Relaxed point defects in CsNdS2 (R-3m)

Each is one defect in a periodic cell, named by the atoms that it adds and removes. Nearby atoms may have rearranged, and its site needn't be the most stable one. Unless it was free, the lattice is the bulk crystal's, which may come from another functional.

One S vacancy (Cs12Nd12S23, charge +2), loosely relaxed in r2SCAN+rVV10:
47
Lattice="-8.4163 2.4296 -8.0516 -2.1041 -8.5035 -8.0516 -10.5204 1.2148 8.0516" pbc="T T T"
Cs -10.522 -6.072 -16.089
Nd -10.51 -3.413 -12.252
S -6.366 -6.109 -10.578
S -12.559 -2.454 -10.57
S -8.477 -2.454 -10.577
Cs -4.238 -4.878 -8.066
Cs -16.83 -4.834 -8.08
Cs -10.491 -1.2 -8.063
Cs -6.345 -1.228 -8.066
Cs -12.664 -4.831 -7.972
Cs -8.38 -4.836 -7.966
S -12.71 -0.046 -5.599
S -8.405 -7.291 -5.54
S -4.143 -7.322 -5.457
S -18.994 -3.676 -5.48
S -14.744 -3.658 -5.531
S -10.519 -3.631 -5.54
S -6.304 -3.636 -5.523
S -8.415 0.077 -5.457
Nd -10.739 1.091 -4.2
Nd -6.108 1.11 -4.2
Nd -14.668 -6.077 -3.998
Nd -10.493 -6.056 -4.021
Nd -6.3 -6.079 -4.016
Nd -12.656 -2.476 -4.003
Nd -16.853 -2.437 -4.014
Nd -8.419 -2.412 -4.017
Nd -4.218 -2.432 -3.979
Nd -14.788 1.214 -4.003
S -12.613 -4.858 -2.49
S -8.398 -4.845 -2.516
S -14.75 -1.225 -2.508
S -10.524 -1.159 -2.53
S -2.101 -1.21 -2.503
S -6.304 -1.143 -2.518
S -16.829 2.442 -2.49
S -12.582 2.403 -2.531
Cs -10.499 -3.651 -0.029
Cs -6.335 -3.655 -0.02
Cs -12.613 0.009 -0.048
Cs -4.183 0.022 -0.013
Cs -8.414 -0.045 0.081
S -8.439 -2.431 2.52
S -12.625 -2.348 2.459
S -14.66 1.178 2.457
S -10.502 1.228 2.504
Nd -10.495 -1.158 4.054

One Nd vacancy (Cs12Nd11S24, charge -3), relaxed in r2SCAN+rVV10:
47
Lattice="-8.4163 2.4296 -8.0516 -2.1041 -8.5035 -8.0516 -10.5204 1.2148 8.0516" pbc="T T T"
Nd -10.521 -3.651 -12.083
S -6.348 -6.071 -10.577
S -8.429 -2.47 -10.578
S -12.564 -2.43 -10.553
S -10.519 -6.078 -10.537
Cs -16.886 -4.844 -8.145
Cs -10.473 -1.109 -8.064
Cs -12.568 -4.883 -7.965
Cs -8.487 -4.905 -7.959
Cs -4.325 -4.85 -8.047
Cs -6.357 -1.328 -8.049
Cs -14.589 -1.139 -8.029
S -8.19 -7.399 -5.645
S -18.933 -3.647 -5.571
S -14.744 -3.639 -5.6
S -10.497 -3.403 -5.648
S -4.174 -7.301 -5.535
S -6.322 -3.653 -5.522
S -12.599 0.012 -5.49
S -8.402 0.029 -5.537
Nd -14.637 -6.07 -4.064
Nd -6.398 -6.084 -3.994
Nd -12.58 -2.509 -4.032
Nd -8.466 -2.506 -3.994
Nd -16.833 -2.434 -4.036
Nd -4.208 -2.435 -4.029
Nd -10.512 1.211 -4.023
Nd -6.312 1.21 -4.03
Nd -14.775 1.283 -4.029
S -14.749 -1.235 -2.566
S -10.52 -1.201 -2.46
S -6.279 -1.172 -2.503
S -2.092 -1.215 -2.541
S -12.608 2.415 -2.465
S -12.844 -4.757 -2.412
S -8.194 -4.735 -2.37
S -16.851 2.184 -2.41
Cs -12.55 -7.25 -0.099
Cs -10.529 -3.707 -0.095
Cs -12.761 -0.084 -0.032
Cs -4.089 -0.019 -0.014
Cs -8.403 0.052 0.086
S -10.742 1.081 2.361
S -12.652 -2.479 2.497
S -8.416 -2.454 2.45
S -14.782 1.207 2.495
Nd -10.463 -1.146 3.989

One Nd vacancy (Cs12Nd11S24, charge -2, atomic moments summing to 0.6 μB), loosely relaxed in r2SCAN+rVV10:
47
Lattice="-8.4163 2.4296 -8.0516 -2.1041 -8.5035 -8.0516 -10.5204 1.2148 8.0516" pbc="T T T"
Nd -10.515 -3.65 -12.082
S -6.338 -6.073 -10.571
S -8.424 -2.464 -10.572
S -12.575 -2.43 -10.558
S -10.516 -6.076 -10.543
Cs -16.876 -4.852 -8.127
Cs -10.475 -1.119 -8.078
Cs -12.578 -4.876 -7.985
Cs -8.479 -4.9 -7.973
Cs -4.313 -4.853 -8.031
Cs -6.355 -1.319 -8.034
Cs -14.609 -1.151 -8.031
S -8.207 -7.396 -5.633
S -18.94 -3.652 -5.573
S -14.739 -3.632 -5.59
S -10.504 -3.419 -5.636
S -4.177 -7.298 -5.537
S -6.327 -3.66 -5.511
S -12.598 0.015 -5.511
S -8.404 0.028 -5.537
Nd -14.675 -6.065 -4.068
Nd -6.365 -6.096 -3.992
Nd -12.592 -2.476 -4.035
Nd -8.46 -2.471 -3.998
Nd -16.847 -2.444 -4.046
Nd -4.204 -2.433 -4.03
Nd -10.508 1.218 -4.014
Nd -6.31 1.214 -4.029
Nd -14.753 1.256 -4.023
S -14.754 -1.24 -2.552
S -10.528 -1.199 -2.468
S -6.285 -1.181 -2.506
S -2.086 -1.207 -2.544
S -12.609 2.409 -2.466
S -12.832 -4.76 -2.428
S -8.215 -4.747 -2.397
S -16.846 2.194 -2.426
Cs -12.557 -7.255 -0.088
Cs -10.529 -3.693 -0.074
Cs -12.742 -0.073 -0.029
Cs -4.101 -0.015 -0.028
Cs -8.404 0.04 0.065
S -10.717 1.095 2.387
S -12.65 -2.473 2.495
S -8.405 -2.452 2.465
S -14.775 1.206 2.495
Nd -10.479 -1.181 3.992

One interstitial S atom (Cs12Nd12S25, charge -2), relaxed in r2SCAN+rVV10:
49
Lattice="-8.4163 2.4296 -8.0516 -2.1041 -8.5035 -8.0516 -10.5204 1.2148 8.0516" pbc="T T T"
Nd -10.531 -3.702 -11.956
S -6.311 -6.077 -10.535
S -12.618 -2.382 -10.539
S -8.419 -2.426 -10.534
S -10.653 -6.153 -10.426
Cs -4.234 -4.916 -8.063
Cs -6.374 -1.21 -8.062
Cs -8.454 -4.881 -8.01
Cs -20.978 -4.824 -7.983
Cs -16.857 -4.832 -8.018
Cs -12.66 -4.799 -8.018
Cs -14.681 -1.187 -8.044
Cs -10.52 -1.235 -8.033
S -6.292 -3.633 -5.58
S -8.349 -7.272 -5.507
S -4.227 -7.347 -5.513
S -18.951 -3.653 -5.462
S -14.747 -3.653 -5.544
S -10.472 -3.596 -5.508
S -12.655 -0.018 -5.521
S -8.476 0.013 -5.513
Nd -4.089 -2.36 -4.156
Nd -14.715 -6.178 -4.108
Nd -6.263 -6.029 -4.018
Nd -16.876 -2.452 -4.009
Nd -12.628 -2.477 -4.045
Nd -8.353 -2.41 -4.019
Nd -14.773 1.234 -4.045
Nd -10.537 1.206 -4.021
Nd -10.44 -6.027 -3.906
Nd -6.366 1.232 -3.906
S -14.766 -1.238 -2.553
S -12.623 -4.856 -2.488
S -10.495 -1.273 -2.532
S -6.27 -1.234 -2.486
S -16.829 2.429 -2.488
S -12.663 2.479 -2.533
S -8.29 -4.787 -2.447
S -2.07 -1.197 -2.257
Cs -12.643 -0.01 -0.413
Cs -10.509 -3.678 0.034
Cs -8.382 -0.063 0.035
Cs -4.225 0.01 0.018
S -12.663 -2.889 2.455
S -8.433 -2.441 2.506
S -15.145 1.412 2.452
S -10.077 1.471 2.453
S -12.58 0.026 2.561
Nd -10.603 -1.15 3.943

One interstitial S atom (Cs12Nd12S25, charge -1, atomic moments summing to 0.6 μB), relaxed in r2SCAN+rVV10:
49
Lattice="-8.4163 2.4296 -8.0516 -2.1041 -8.5035 -8.0516 -10.5204 1.2148 8.0516" pbc="T T T"
Cs -10.492 -6.06 -16.047
Nd -10.542 -3.69 -11.986
S -10.626 -6.134 -10.464
S -6.327 -6.076 -10.537
S -12.621 -2.388 -10.538
S -8.427 -2.438 -10.539
Cs -4.247 -4.894 -8.051
Cs -6.363 -1.234 -8.053
Cs -16.84 -4.885 -8.003
Cs -8.445 -4.875 -8.014
Cs -12.674 -4.842 -8.034
Cs -14.692 -1.194 -8.044
Cs -10.525 -1.249 -8.025
S -6.284 -3.63 -5.55
S -8.394 -7.256 -5.5
S -4.226 -7.325 -5.522
S -18.98 -3.67 -5.506
S -14.748 -3.673 -5.54
S -10.481 -3.643 -5.5
S -12.652 -0.016 -5.539
S -8.456 0.002 -5.522
Nd -12.627 -2.469 -4.063
Nd -4.074 -2.352 -4.122
Nd -14.765 1.232 -4.063
Nd -14.718 -6.111 -4.021
Nd -6.267 -6.032 -4.016
Nd -16.899 -2.465 -4.04
Nd -8.356 -2.413 -4.018
Nd -10.539 1.204 -4.036
Nd -10.417 -6.015 -3.85
Nd -6.364 1.219 -3.933
S -14.808 -1.261 -2.61
S -12.629 -4.835 -2.464
S -10.505 -1.26 -2.542
S -6.273 -1.234 -2.487
S -16.815 2.412 -2.465
S -12.655 2.461 -2.541
S -8.312 -4.8 -2.425
S -2.098 -1.211 -2.301
Cs -12.757 -0.083 -0.481
Cs -10.543 -3.642 0.048
Cs -8.421 -0.053 0.014
Cs -4.24 0.014 0.027
S -12.703 -2.741 2.5
S -8.452 -2.431 2.509
S -12.252 0.23 2.45
S -15.043 1.3 2.5
S -10.119 1.44 2.524
Nd -10.553 -1.182 4.022

One interstitial Cs atom (Cs13Nd12S24, charge +1), relaxed in r2SCAN+rVV10:
49
Lattice="-8.4163 2.4296 -8.0516 -2.1041 -8.5035 -8.0516 -10.5204 1.2148 8.0516" pbc="T T T"
Nd -10.54 -3.678 -12.052
S -6.358 -6.094 -10.593
S -8.455 -2.459 -10.592
S -10.556 -6.097 -10.508
S -12.632 -2.429 -10.526
Cs -4.266 -5.581 -8.204
Cs -6.959 -0.906 -8.204
Cs -16.832 -4.871 -8.036
Cs -20.971 -4.818 -8.011
Cs -8.399 -4.85 -8.048
Cs -12.563 -4.721 -8.012
Cs -14.786 -1.249 -8.013
Cs -10.653 -1.223 -7.999
S -4.222 -7.35 -5.489
S -8.387 -7.274 -5.537
S -18.966 -3.662 -5.531
S -14.731 -3.66 -5.538
S -10.492 -3.628 -5.537
S -6.314 -3.646 -5.513
S -12.65 -0.016 -5.515
S -8.476 0.018 -5.49
Nd -14.714 -6.07 -4.04
Nd -6.315 -6.062 -4.01
Nd -10.472 -6.047 -4.014
Nd -16.855 -2.443 -4.042
Nd -12.621 -2.445 -4.02
Nd -8.408 -2.439 -4.01
Nd -14.74 1.224 -4.021
Nd -10.543 1.201 -4.011
Nd -6.349 1.212 -4.001
Nd -4.193 -2.422 -3.86
S -14.746 -1.226 -2.575
S -12.59 -4.866 -2.52
S -8.399 -4.85 -2.483
S -10.496 -1.26 -2.52
S -6.315 -1.223 -2.475
S -16.82 2.463 -2.52
S -12.651 2.472 -2.52
S -2.062 -1.191 -2.439
Cs -11.911 0.412 -0.152
Cs -10.53 -3.64 0.016
Cs -8.265 -0.017 0.041
Cs -4.282 -0.114 0.052
Cs -14.665 -1.183 0.578
S -8.431 -2.424 2.514
S -12.592 -2.456 2.576
S -14.734 1.254 2.572
S -10.457 1.252 2.574
Nd -10.507 -1.204 4.012

One interstitial Nd atom (Cs12Nd13S24, charge +3), relaxed in r2SCAN+rVV10:
49
Lattice="-8.4163 2.4296 -8.0516 -2.1041 -8.5035 -8.0516 -10.5204 1.2148 8.0516" pbc="T T T"
Nd -10.565 -3.711 -12.1
S -6.36 -6.191 -10.656
S -8.539 -2.416 -10.655
S -10.534 -6.083 -10.578
S -12.626 -2.456 -10.559
Cs -4.278 -5.538 -8.274
Cs -6.932 -0.936 -8.274
Cs -8.427 -4.867 -8.09
Cs -16.81 -4.817 -8.072
Cs -20.967 -4.814 -8.02
Cs -12.582 -4.733 -8.015
Cs -14.797 -1.252 -7.978
Cs -10.667 -1.213 -7.98
S -6.153 -3.552 -5.701
S -8.377 -7.32 -5.52
S -4.224 -7.345 -5.542
S -18.924 -3.638 -5.521
S -10.527 -3.596 -5.521
S -8.473 0.013 -5.543
S -14.736 -3.596 -5.445
S -12.713 -0.053 -5.423
Nd -14.661 -6.062 -4.076
Nd -10.458 -6.038 -4.051
Nd -6.296 -6.094 -4.047
Nd -16.899 -2.47 -3.968
Nd -8.426 -2.407 -4.047
Nd -10.545 1.2 -4.05
Nd -6.392 1.207 -4.048
Nd -12.59 -2.459 -3.945
Nd -14.735 1.257 -3.945
Nd -4.171 -2.41 -3.657
S -8.348 -4.821 -2.574
S -12.59 -4.914 -2.541
S -10.441 -1.245 -2.533
S -6.335 -1.207 -2.506
S -2.028 -1.172 -2.467
S -16.861 2.486 -2.541
S -12.61 2.513 -2.532
S -14.733 -1.219 -1.975
Cs -12.01 0.354 -0.203
Cs -10.472 -3.646 -0.022
Cs -8.284 -0.027 0.036
Cs -4.279 -0.131 0.073
Nd -14.713 -1.208 0.906
S -12.755 -2.345 2.359
S -14.72 1.057 2.358
S -10.456 1.25 2.511
S -8.378 -2.462 2.608
Nd -10.474 -1.164 3.976

One interstitial Nd atom (Cs12Nd13S24, charge +2, atomic moments summing to 0.4 μB), loosely relaxed in r2SCAN+rVV10:
49
Lattice="-8.4163 2.4296 -8.0516 -2.1041 -8.5035 -8.0516 -10.5204 1.2148 8.0516" pbc="T T T"
Nd -10.555 -3.698 -12.103
S -6.362 -6.176 -10.631
S -10.527 -6.079 -10.564
S -12.63 -2.456 -10.554
S -8.527 -2.42 -10.634
Cs -4.26 -5.489 -8.244
Cs -6.87 -0.935 -8.249
Cs -8.433 -4.868 -8.075
Cs -16.806 -4.848 -8.058
Cs -20.964 -4.815 -8.03
Cs -12.583 -4.742 -8.02
Cs -14.791 -1.254 -7.985
Cs -10.645 -1.22 -7.986
S -6.179 -3.561 -5.709
S -4.212 -7.346 -5.551
S -8.388 -7.324 -5.518
S -18.922 -3.64 -5.522
S -14.736 -3.609 -5.468
S -10.536 -3.605 -5.519
S -8.468 0.024 -5.549
S -12.705 -0.049 -5.43
Nd -14.678 -6.063 -4.067
Nd -6.294 -6.085 -4.064
Nd -8.417 -2.41 -4.062
Nd -6.374 1.206 -4.05
Nd -10.476 -6.048 -4.045
Nd -16.867 -2.452 -3.96
Nd -10.538 1.204 -4.043
Nd -12.618 -2.458 -3.929
Nd -14.747 1.234 -3.928
Nd -4.18 -2.42 -3.691
S -8.352 -4.823 -2.572
S -12.586 -4.909 -2.525
S -10.443 -1.239 -2.536
S -6.335 -1.211 -2.502
S -2.039 -1.177 -2.458
S -16.858 2.487 -2.531
S -12.606 2.513 -2.54
S -14.777 -1.257 -2.104
Cs -12.072 0.334 -0.186
Cs -10.489 -3.63 -0.008
Cs -8.297 -0.026 0.031
Cs -4.277 -0.112 0.064
Nd -14.688 -1.186 0.853
S -12.723 -2.333 2.399
S -14.697 1.075 2.41
S -10.47 1.245 2.508
S -8.384 -2.456 2.586
Nd -10.488 -1.176 3.98

S in place of one Cs atom (Cs11Nd12S25, charge +1), relaxed in r2SCAN+rVV10:
48
Lattice="-8.4163 2.4296 -8.0516 -2.1041 -8.5035 -8.0516 -10.5204 1.2148 8.0516" pbc="T T T"
Nd -10.504 -3.641 -12.048
S -6.257 -6.118 -10.565
S -10.508 -6.07 -10.508
S -12.602 -2.365 -10.526
S -8.388 -2.394 -10.549
Cs -8.401 -4.849 -8.052
Cs -14.731 -1.24 -8.06
Cs -17.028 -4.871 -8.046
Cs -4.181 -4.92 -7.992
Cs -12.625 -4.842 -8.042
Cs -10.422 -1.158 -7.995
Cs -6.398 -1.06 -8.049
S -8.319 -7.339 -5.571
S -4.196 -7.285 -5.458
S -10.572 -3.677 -5.457
S -6.345 -3.66 -5.529
S -18.931 -3.644 -5.459
S -14.716 -3.643 -5.534
S -12.584 -0.03 -5.535
S -8.427 -0.037 -5.451
Nd -14.81 -6.039 -4.182
Nd -10.387 -6.185 -4.128
Nd -4.371 -2.504 -4.092
Nd -12.645 -2.315 -4.065
Nd -6.275 -6.123 -3.955
Nd -16.841 -2.458 -3.976
Nd -8.465 -2.435 -3.952
Nd -14.683 1.187 -3.999
Nd -10.475 1.243 -3.988
Nd -6.349 1.216 -4.003
S -16.771 2.404 -2.591
S -8.442 -4.903 -2.498
S -10.575 -1.269 -2.457
S -14.704 -1.241 -2.476
S -6.277 -1.237 -2.474
S -12.624 2.41 -2.458
S -12.605 -5.215 -2.397
S -1.679 -0.968 -2.3
S -13.393 -6.743 -1.188
Cs -12.641 -0.015 0.022
Cs -8.394 -0.036 -0.007
Cs -4.081 0.003 0.034
Cs -10.583 -3.769 0.082
S -8.352 -2.484 2.491
S -14.74 1.175 2.541
S -10.519 1.212 2.504
S -12.627 -2.353 2.624
Nd -10.362 -1.26 3.944

S in place of one Cs atom (Cs11Nd12S25, charge +3), loosely relaxed in r2SCAN+rVV10:
48
Lattice="-8.4163 2.4296 -8.0516 -2.1041 -8.5035 -8.0516 -10.5204 1.2148 8.0516" pbc="T T T"
Nd -10.56 -3.661 -12.077
S -10.545 -6.112 -10.61
S -6.254 -6.085 -10.582
S -12.708 -2.371 -10.613
S -8.443 -2.4 -10.582
Cs -12.672 -4.869 -8.117
Cs -8.479 -4.941 -8.104
Cs -10.602 -1.262 -8.099
Cs -16.99 -4.86 -7.992
S -8.702 1.867 -7.476
S -8.403 0.415 -5.97
S -6.47 -3.715 -5.628
S -14.761 -3.567 -5.623
S -10.552 -3.626 -5.609
S -12.636 0.036 -5.592
S -8.532 -7.354 -5.487
S -4.283 -7.261 -5.498
S -18.937 -3.608 -5.471
Nd -14.726 -5.853 -4.204
Nd -4.491 -2.562 -4.234
Nd -10.635 -5.998 -4.126
Nd -14.65 1.118 -4.115
Nd -6.401 -6.143 -4.02
Nd -8.514 -2.585 -3.967
Nd -16.867 -2.418 -3.995
Nd -12.626 -2.392 -4.046
Nd -10.586 1.297 -4.002
Nd -6.23 1.299 -4.012
S -6.393 -1.215 -2.656
S -12.684 -4.83 -2.615
S -10.5 -1.182 -2.602
S -8.522 -4.884 -2.527
S -14.72 -1.2 -2.536
S -12.715 2.401 -2.512
S -17.118 2.557 -2.304
Cs -6.379 -3.603 -0.072
Cs -16.787 -0.068 -0.054
Cs -8.456 -0.017 -0.055
Cs -14.652 -3.76 -0.031
Cs -10.686 -3.812 -0.02
Cs -12.628 -0.029 -0.011
Cs -4.107 0 -0.019
S -8.438 -2.438 2.48
S -12.687 -2.383 2.566
S -10.607 1.14 2.57
S -14.688 1.175 2.582
Nd -10.483 -1.378 3.835
S -10.597 0.014 6.704

S in place of one Cs atom (Cs11Nd12S25, charge -1), loosely relaxed in r2SCAN+rVV10:
48
Lattice="-8.4163 2.4296 -8.0516 -2.1041 -8.5035 -8.0516 -10.5204 1.2148 8.0516" pbc="T T T"
Nd -10.508 -3.661 -12.049
S -10.502 -6.077 -10.498
S -6.269 -6.074 -10.504
S -12.625 -2.419 -10.532
S -8.421 -2.429 -10.521
Cs -16.928 -4.848 -7.985
Cs -12.621 -4.835 -8.016
Cs -8.414 -4.843 -8.035
Cs -14.705 -1.216 -8.021
Cs -10.432 -1.087 -8.015
S -6.359 -3.669 -5.571
S -8.403 -7.268 -5.536
S -4.208 -7.278 -5.455
S -18.918 -3.651 -5.457
S -14.736 -3.676 -5.489
S -10.497 -3.625 -5.54
S -12.58 0.028 -5.537
S -8.395 -0.005 -5.439
Nd -4.32 -2.506 -4.125
Nd -10.506 -6.062 -3.98
Nd -6.307 -6.098 -3.97
Nd -16.835 -2.434 -3.97
Nd -12.608 -2.4 -4.022
Nd -8.441 -2.413 -3.976
Nd -14.71 1.212 -4.02
Nd -10.487 1.23 -3.99
Nd -6.293 1.215 -3.988
Nd -14.652 -6.072 -3.919
S -8.405 -4.848 -2.463
S -12.569 -4.74 -2.535
S -14.717 -1.208 -2.475
S -10.525 -1.212 -2.451
S -6.292 -1.239 -2.477
S -12.605 2.425 -2.459
S -16.628 2.477 -2.519
S -2.498 -1.24 -2.438
Cs -14.632 -3.756 0.026
Cs -12.646 -0.001 0.037
Cs -8.411 -0.026 0.037
Cs -16.946 0.212 -0.005
Cs -10.582 -3.775 0.051
Cs -4.124 0.077 0.116
S -12.617 -2.433 2.548
S -8.414 -2.436 2.548
S -10.524 1.209 2.544
S -14.711 1.218 2.554
Nd -10.502 -1.203 4.101
S -11.071 0.336 6.299

S in place of one Cs atom (Cs11Nd12S25, charge -3), relaxed in r2SCAN+rVV10:
48
Lattice="-8.4163 2.4296 -8.0516 -2.1041 -8.5035 -8.0516 -10.5204 1.2148 8.0516" pbc="T T T"
Nd -10.506 -3.615 -12.032
S -10.526 -6.08 -10.623
S -6.234 -6.045 -10.568
S -8.351 -2.386 -10.568
S -12.614 -2.345 -10.482
Cs -12.612 -4.855 -8.119
Cs -8.36 -4.834 -8.054
Cs -10.43 -1.192 -8.062
Cs -6.477 -0.969 -8.057
Cs -17.045 -4.91 -8.033
Cs -14.737 -1.228 -8.043
S -9.565 1.748 -7.261
S -8.41 -7.258 -5.558
S -14.731 -3.658 -5.597
S -10.484 -3.668 -5.558
S -6.336 -3.659 -5.55
S -12.687 -0.047 -5.604
S -4.275 -6.894 -5.351
S -18.902 -3.636 -5.449
S -8.112 -0.267 -5.323
Nd -10.312 1.334 -4.678
Nd -14.703 -6.099 -4.051
Nd -4.202 -2.434 -4.062
Nd -10.527 -6.084 -4.037
Nd -16.802 -2.417 -4.045
Nd -12.577 -2.407 -4.043
Nd -14.678 1.227 -4.049
Nd -6.276 1.203 -3.971
Nd -6.346 -6.037 -3.921
Nd -8.403 -2.497 -3.908
S -2.113 -1.229 -2.666
S -12.618 -4.851 -2.611
S -16.808 2.422 -2.613
S -12.61 2.414 -2.57
S -14.713 -1.212 -2.493
S -10.526 -1.225 -2.544
S -8.49 -4.922 -2.374
S -6.225 -1.264 -2.428
Cs -12.608 0.007 -0.08
Cs -8.401 -0.002 -0.066
Cs -14.6 -3.878 -0.015
Cs -10.666 -3.834 0.017
Cs -4.124 0.066 -0.016
S -10.492 1.224 2.433
S -12.599 -2.43 2.472
S -8.422 -2.436 2.452
S -14.718 1.224 2.474
Nd -10.52 -1.189 4

S in place of one Cs atom (Cs11Nd12S25, charge +2, atomic moments summing to 0.7 μB), loosely relaxed in r2SCAN+rVV10:
48
Lattice="-8.4163 2.4296 -8.0516 -2.1041 -8.5035 -8.0516 -10.5204 1.2148 8.0516" pbc="T T T"
Nd -10.567 -3.63 -12.078
S -10.551 -6.083 -10.593
S -6.25 -6.086 -10.587
S -8.433 -2.404 -10.595
Cs -17.115 -4.878 -8.068
Cs -12.674 -4.856 -8.112
Cs -8.446 -4.891 -8.118
Cs -10.62 -1.32 -8.095
S -8.89 1.724 -7.197
S -8.456 0.207 -5.756
S -14.786 -3.573 -5.669
S -8.431 -7.302 -5.618
S -6.45 -3.67 -5.641
S -10.542 -3.641 -5.61
S -12.603 0.016 -5.593
S -18.975 -3.618 -5.484
S -4.302 -7.228 -5.448
Nd -14.718 -5.835 -4.228
Nd -4.483 -2.541 -4.233
Nd -10.588 -6.083 -4.121
Nd -12.638 -2.409 -4.073
Nd -14.705 1.189 -4.129
Nd -6.408 -6.105 -4.022
Nd -8.526 -2.541 -4.005
Nd -16.869 -2.419 -4.026
Nd -10.633 1.303 -3.962
Nd -6.251 1.308 -3.992
S -16.793 2.42 -2.677
S -12.67 -4.864 -2.633
S -4.284 -4.77 -2.552
S -14.726 -1.214 -2.576
S -10.531 -1.194 -2.578
S -6.379 -1.197 -2.63
S -8.518 -4.844 -2.535
S -12.727 2.435 -2.492
S -19.079 2.432 -1.042
Cs -6.372 -3.589 -0.075
Cs -16.777 0.019 -0.098
Cs -8.449 -0.007 -0.056
Cs -4.027 -0.036 -0.05
Cs -14.644 -3.752 -0.029
Cs -10.702 -3.78 -0.027
Cs -12.67 -0.03 -0.025
S -8.448 -2.47 2.422
S -10.624 1.155 2.525
S -12.676 -2.341 2.59
S -14.703 1.197 2.583
Nd -10.392 -1.327 3.884

S in place of one Cs atom (Cs11Nd12S25, charge -2, atomic moments summing to 0.6 μB), loosely relaxed in r2SCAN+rVV10:
48
Lattice="-8.4163 2.4296 -8.0516 -2.1041 -8.5035 -8.0516 -10.5204 1.2148 8.0516" pbc="T T T"
Nd -10.522 -3.632 -12.104
S -10.52 -6.078 -10.625
S -6.282 -6.081 -10.581
S -8.4 -2.411 -10.584
S -12.602 -2.38 -10.519
Cs -17.029 -4.904 -8.053
Cs -12.615 -4.846 -8.107
Cs -8.382 -4.848 -8.062
Cs -10.406 -1.084 -8.062
S -9.304 1.844 -6.819
S -8.407 -7.267 -5.577
S -10.493 -3.658 -5.571
S -14.738 -3.647 -5.599
S -12.668 -0.033 -5.597
S -4.336 -6.977 -5.46
S -6.337 -3.661 -5.535
S -18.885 -3.619 -5.478
S -8.206 -0.277 -5.463
Nd -10.395 1.283 -4.366
Nd -14.711 -6.082 -4.057
Nd -12.596 -2.426 -4.061
Nd -4.207 -2.433 -4.059
Nd -14.703 1.232 -4.064
Nd -10.542 -6.094 -4.047
Nd -16.811 -2.424 -4.04
Nd -6.297 1.204 -4.049
Nd -6.352 -6.051 -3.946
Nd -8.413 -2.487 -3.942
S -12.629 -4.853 -2.593
S -10.528 -1.188 -2.563
S -2.104 -1.221 -2.632
S -16.822 2.413 -2.596
S -12.601 2.403 -2.562
S -14.706 -1.206 -2.518
S -6.252 -1.225 -2.467
S -8.493 -4.907 -2.422
Cs -12.6 0.01 -0.071
Cs -8.394 -0.008 -0.055
Cs -14.658 -3.751 -0.038
Cs -10.655 -3.798 0
Cs -6.31 -3.648 -0.008
Cs -3.995 0.012 -0.006
Cs -16.892 0.117 -0.041
S -10.511 1.214 2.441
S -12.617 -2.425 2.465
S -8.418 -2.446 2.455
S -14.719 1.213 2.466
Nd -10.515 -1.205 3.995

S in place of one Nd atom (Cs12Nd11S25, charge +1), loosely relaxed in r2SCAN+rVV10:
48
Lattice="-8.4163 2.4296 -8.0516 -2.1041 -8.5035 -8.0516 -10.5204 1.2148 8.0516" pbc="T T T"
Nd -10.544 -3.663 -12.156
S -10.536 -6.087 -10.614
S -6.363 -6.08 -10.581
S -8.439 -2.473 -10.588
S -12.582 -2.413 -10.578
Cs -12.682 -4.856 -8.158
Cs -8.403 -4.85 -8.154
Cs -16.894 -4.839 -8.133
Cs -10.523 -1.23 -8.081
Cs -4.261 -4.833 -8.016
Cs -6.312 -1.277 -8.017
Cs -14.699 -1.203 -8.029
S -4.291 -7.283 -5.559
S -18.953 -3.658 -5.577
S -14.721 -3.667 -5.567
S -8.446 -0.082 -5.561
S -6.335 -3.662 -5.521
S -12.672 -0.031 -5.539
S -8.845 -7.049 -5.42
S -10.519 -4.151 -5.418
S -10.514 -6.08 -4.538
Nd -16.865 -2.458 -4.088
Nd -4.158 -2.404 -4.076
Nd -10.556 1.185 -4.089
Nd -6.337 1.197 -4.103
Nd -14.744 -5.989 -3.928
Nd -6.302 -5.991 -3.913
Nd -12.708 -2.487 -3.935
Nd -8.337 -2.47 -3.915
Nd -14.812 1.167 -3.937
S -10.542 -1.247 -2.559
S -12.654 2.42 -2.561
S -14.759 -1.235 -2.513
S -6.274 -1.195 -2.526
S -2.09 -1.208 -2.521
S -12.791 -4.777 -2.43
S -8.28 -4.787 -2.442
S -16.84 2.242 -2.438
Cs -12.584 -7.272 -0.068
Cs -10.529 -3.717 -0.082
Cs -8.442 -0.059 -0.107
Cs -12.602 0.009 -0.045
Cs -4.229 0.006 -0.024
S -12.573 -2.386 2.486
S -8.43 -2.421 2.491
S -14.661 1.231 2.487
S -10.098 1.454 2.638
Nd -10.455 -1.268 4.12

S in place of one Nd atom (Cs12Nd11S25, charge -1), loosely relaxed in r2SCAN+rVV10:
48
Lattice="-8.4163 2.4296 -8.0516 -2.1041 -8.5035 -8.0516 -10.5204 1.2148 8.0516" pbc="T T T"
Nd -10.547 -3.701 -12.076
S -12.558 -2.417 -10.563
S -10.52 -6.08 -10.532
S -6.391 -6.044 -10.54
S -8.403 -2.446 -10.54
Cs -16.875 -4.823 -8.111
Cs -12.616 -4.826 -8.027
Cs -4.402 -4.793 -8.006
Cs -10.498 -1.173 -8.029
Cs -6.344 -1.163 -8.019
Cs -8.497 -4.887 -7.933
S -7.982 -7.42 -5.745
S -10.556 -3.488 -5.591
S -4.135 -7.302 -5.533
S -14.741 -3.664 -5.544
S -18.919 -3.639 -5.543
S -6.336 -3.588 -5.532
S -12.58 -0.023 -5.52
S -8.411 0.019 -5.536
S -10.981 -6.931 -4.431
Nd -14.652 1.266 -4.184
Nd -6.355 -6.063 -4.007
Nd -12.581 -2.505 -3.981
Nd -8.486 -2.529 -3.983
Nd -16.808 -2.421 -4.031
Nd -4.242 -2.416 -4.019
Nd -10.505 1.205 -4.015
Nd -6.321 1.202 -4.035
Nd -14.759 -5.984 -3.882
S -2.042 -1.257 -2.57
S -6.286 -1.174 -2.503
S -14.782 -1.096 -2.537
S -12.651 2.411 -2.483
S -8.22 -4.789 -2.404
S -10.51 -1.19 -2.447
S -12.925 -4.702 -2.316
Cs -10.517 -3.731 -0.107
Cs -3.994 -0.067 -0.06
Cs -12.664 -0.045 -0.061
Cs -12.588 -7.23 -0.026
Cs -6.207 -3.586 -0.003
Cs -8.337 0.056 0.068
S -12.673 -2.475 2.46
S -8.44 -2.444 2.465
S -10.627 1.121 2.537
S -14.707 1.236 2.5
Nd -10.614 -1.41 3.965
S -8.569 0.218 5.23
